Relaxed crystal structures

HgInAlTe4 (I-4), relaxed in r2SCAN:
{"group": "I-4", "cell": {"a": 6.24, "c": 12.364}, "sites": [["Hg", "2a", 0, 0, 0], ["In", "2c", 0, 0.5, 0.25], ["Al", "2b", 0, 0, 0.5], ["Te", "8g", 0.2118, 0.2571, 0.6314]]}

BaAl2Te4 (I422), relaxed in r2SCAN:
{"group": "I422", "cell": {"a": 8.665, "c": 6.728}, "sites": [["Ba", "2a", 0, 0, 0], ["Al", "4c", 0, 0.5, 0], ["Te", "8j", 0.1655, 0.6655, 0.25]]}

HgCdSiTe4 (I-4), relaxed in r2SCAN:
{"group": "I-4", "cell": {"a": 6.153, "c": 12.244}, "sites": [["Cd", "2a", 0, 0, 0], ["Hg", "2c", 0, 0.5, 0.25], ["Si", "2b", 0, 0, 0.5], ["Te", "8g", 0.1969, 0.2547, 0.6293]]}

MgHgSiTe4 (I-4), relaxed in r2SCAN:
{"group": "I-4", "cell": {"a": 6.154, "c": 12.182}, "sites": [["Hg", "2a", 0, 0, 0], ["Mg", "2c", 0, 0.5, 0.25], ["Si", "2b", 0, 0, 0.5], ["Te", "8g", 0.2008, 0.2495, 0.6306]]}

HgZnSiTe4 (I-4), relaxed in r2SCAN:
{"group": "I-4", "cell": {"a": 6.095, "c": 11.846}, "sites": [["Hg", "2a", 0, 0, 0], ["Zn", "2c", 0, 0.5, 0.25], ["Si", "2b", 0, 0, 0.5], ["Te", "8g", 0.2113, 0.242, 0.636]]}

CdZnSiTe4 (I-4), relaxed in r2SCAN:
{"group": "I-4", "cell": {"a": 5.966, "c": 12.442}, "sites": [["Zn", "2a", 0, 0, 0], ["Cd", "2c", 0, 0.5, 0.25], ["Si", "2b", 0, 0, 0.5], ["Te", "8g", 0.2109, 0.2655, 0.6235]]}
